Relaxed surfaces of YCu4Ge2 (P42/mnm)

Miller indices refer to the conventional cell with roughly a = 7.3 Å, c = 4.0 Å. A slab's termination, or an adsorbate's site, needn't be the most stable one. Unless it was free, the lattice is the bulk crystal's, which may come from another functional.

A (211) slab with H added as an adsorbate (24 Cu, 12 Ge, 1 H and 6 Y atoms), relaxed in RPBE with the first 23 atoms held:
43
Lattice="8.4836 0 0 -3.7709 10.2829 0 0 0 22.1481" pbc="T T F"
Ge 4.18 1.911 6.536
Cu 1.721 10.143 6.639
Ge -0.048 1.553 6.726
Cu 3.035 7.686 6.944
Cu 1.983 2.904 7.111
Ge 0.689 7.99 7.189
Y -1.478 9.984 7.258
Cu -0.398 3.897 7.417
Y 4.636 4.768 7.37
Cu 1.448 5.655 7.381
Cu -1.108 6.379 7.718
Ge 5.274 7.645 7.822
Cu 6.251 2.003 7.945
Cu 3.894 9.899 8.005
Cu 3.709 2.151 9.026
Cu 1.233 10.095 9.092
Ge 2.372 4.294 9.193
Ge 6.623 4.119 9.387
Cu -0.262 8.04 9.629
Y 0.471 2.117 9.824
Cu 0.18 5.459 9.767
Y 2.827 7.259 9.824
Cu 5.917 6.478 10.019
Cu -3.023 9.07 9.879
Ge 2.783 0.107 10.288
Ge 3.276 10.22 10.427
Cu 4.422 4.412 10.551
Cu 5.747 2.076 10.662
Cu 1.806 4.666 11.618
Cu 3.207 2.193 11.726
Ge 0.386 6.852 11.84
Cu -1.703 8.127 11.901
Cu 1.4 0.328 12.342
Cu 4.239 8.875 12.305
Y 1.046 9.731 12.267
Y -1.331 4.5 12.391
Ge 4.977 6.504 12.441
Cu 7.488 1.291 12.645
Cu 2.638 6.868 12.691
Ge 1.046 2.757 12.883
Cu 3.963 4.338 13
Ge 5.274 2.288 13.163
H 4.688 10.21 13.288

A (211) slab with OH added as an adsorbate (24 Cu, 12 Ge, 1 H, 1 O and 6 Y atoms), relaxed in RPBE with the first 23 atoms held:
44
Lattice="8.4836 0 0 -3.7709 10.2829 0 0 0 22.1481" pbc="T T F"
Ge 4.18 1.911 6.536
Cu 1.721 10.143 6.639
Ge -0.048 1.553 6.726
Cu 3.035 7.686 6.944
Cu 1.983 2.904 7.111
Ge 0.689 7.99 7.189
Y -1.478 9.984 7.258
Cu -0.398 3.897 7.417
Y 4.636 4.768 7.37
Cu 1.448 5.655 7.381
Cu -1.108 6.379 7.718
Ge 5.274 7.645 7.822
Cu 6.251 2.003 7.945
Cu 3.894 9.899 8.005
Cu 3.709 2.151 9.026
Cu 1.233 10.095 9.092
Ge 2.372 4.294 9.193
Ge 6.623 4.119 9.387
Cu -0.262 8.04 9.629
Y 0.471 2.117 9.824
Cu 0.18 5.459 9.767
Y 2.827 7.259 9.824
Cu 5.917 6.478 10.019
Cu -2.999 9.083 9.867
Ge 2.853 0.096 10.333
Ge 3.258 10.209 10.49
Cu 5.707 2.063 10.605
Cu 4.433 4.399 10.57
Cu 1.76 4.62 11.628
Cu 3.169 2.235 11.708
Ge 0.401 6.865 11.795
Cu -1.694 8.168 11.879
Cu 1.317 0.369 12.221
Cu 4.226 8.873 12.26
Y -1.316 4.595 12.402
Cu 7.432 1.386 12.503
Ge 5 6.561 12.464
Cu 2.639 6.827 12.693
Y 1.025 9.713 12.711
Ge 0.986 2.705 12.929
Ge 5.254 2.464 13.048
Cu 3.886 4.452 13.006
O 0.917 9.398 14.688
H 0.829 9.291 15.641

A (211) slab with OH added as an adsorbate (24 Cu, 12 Ge, 1 H, 1 O and 6 Y atoms), relaxed in RPBE with the first 23 atoms held:
44
Lattice="8.4836 0 0 -3.7709 10.2829 0 0 0 22.1481" pbc="T T F"
Ge 4.18 1.911 6.536
Cu 1.721 10.143 6.639
Ge -0.048 1.553 6.726
Cu 3.035 7.686 6.944
Cu 1.983 2.904 7.111
Ge 0.689 7.99 7.189
Y -1.478 9.984 7.258
Cu -0.398 3.897 7.417
Y 4.636 4.768 7.37
Cu 1.448 5.655 7.381
Cu -1.108 6.379 7.718
Ge 5.274 7.645 7.822
Cu 6.251 2.003 7.945
Cu 3.894 9.899 8.005
Cu 3.709 2.151 9.026
Cu 1.233 10.095 9.092
Ge 2.372 4.294 9.193
Ge 6.623 4.119 9.387
Cu -0.262 8.04 9.629
Y 0.471 2.117 9.824
Cu 0.18 5.459 9.767
Y 2.827 7.259 9.824
Cu 5.917 6.478 10.019
Cu -2.986 9.085 9.855
Ge 2.843 0.104 10.317
Ge 3.256 10.221 10.473
Cu 5.71 2.083 10.631
Cu 4.423 4.41 10.567
Cu 3.195 2.259 11.7
Cu 1.806 4.733 11.668
Ge 0.38 6.869 11.762
Cu -1.706 8.162 11.92
Cu 4.317 8.939 12.23
Cu 1.396 0.408 12.266
Y -1.354 4.6 12.394
Ge 4.882 6.552 12.369
Cu 7.48 1.401 12.501
Y 1.088 9.707 12.554
Ge 1.012 2.764 12.908
Cu 2.574 7.052 12.906
Cu 3.917 4.41 13.033
Ge 5.273 2.398 13.107
O 1.802 8.537 14.234
H 2.452 8.784 14.909

A (211) slab (24 Cu, 12 Ge and 6 Y atoms), relaxed in RPBE with the first 23 atoms held:
42
Lattice="8.4836 0 0 -3.7709 10.2829 0 0 0 22.1481" pbc="T T F"
Ge 4.18 1.911 6.536
Cu 1.721 10.143 6.639
Ge -0.048 1.553 6.726
Cu 3.035 7.686 6.944
Cu 1.983 2.904 7.111
Ge 0.689 7.99 7.189
Y -1.478 9.984 7.258
Cu -0.398 3.897 7.417
Y 4.636 4.768 7.37
Cu 1.448 5.655 7.381
Cu -1.108 6.379 7.718
Ge 5.274 7.645 7.822
Cu 6.251 2.003 7.945
Cu 3.894 9.899 8.005
Cu 3.709 2.151 9.026
Cu 1.233 10.095 9.092
Ge 2.372 4.294 9.193
Ge 6.623 4.119 9.387
Cu -0.262 8.04 9.629
Y 0.471 2.117 9.824
Cu 0.18 5.459 9.767
Y 2.827 7.259 9.824
Cu 5.917 6.478 10.019
Cu -3.009 9.064 9.874
Ge 2.805 0.113 10.264
Ge 3.283 10.222 10.451
Cu 5.72 2.085 10.623
Cu 4.422 4.418 10.553
Cu 1.767 4.613 11.639
Cu 3.178 2.233 11.7
Ge 0.392 6.864 11.828
Cu -1.715 8.14 11.911
Cu 1.346 0.338 12.233
Cu 4.223 8.866 12.263
Y 1.032 9.75 12.261
Y -1.337 4.53 12.386
Cu 7.452 1.333 12.529
Ge 4.986 6.53 12.464
Cu 2.636 6.823 12.701
Ge 0.998 2.681 12.926
Cu 3.943 4.378 13.005
Ge 5.252 2.327 13.111
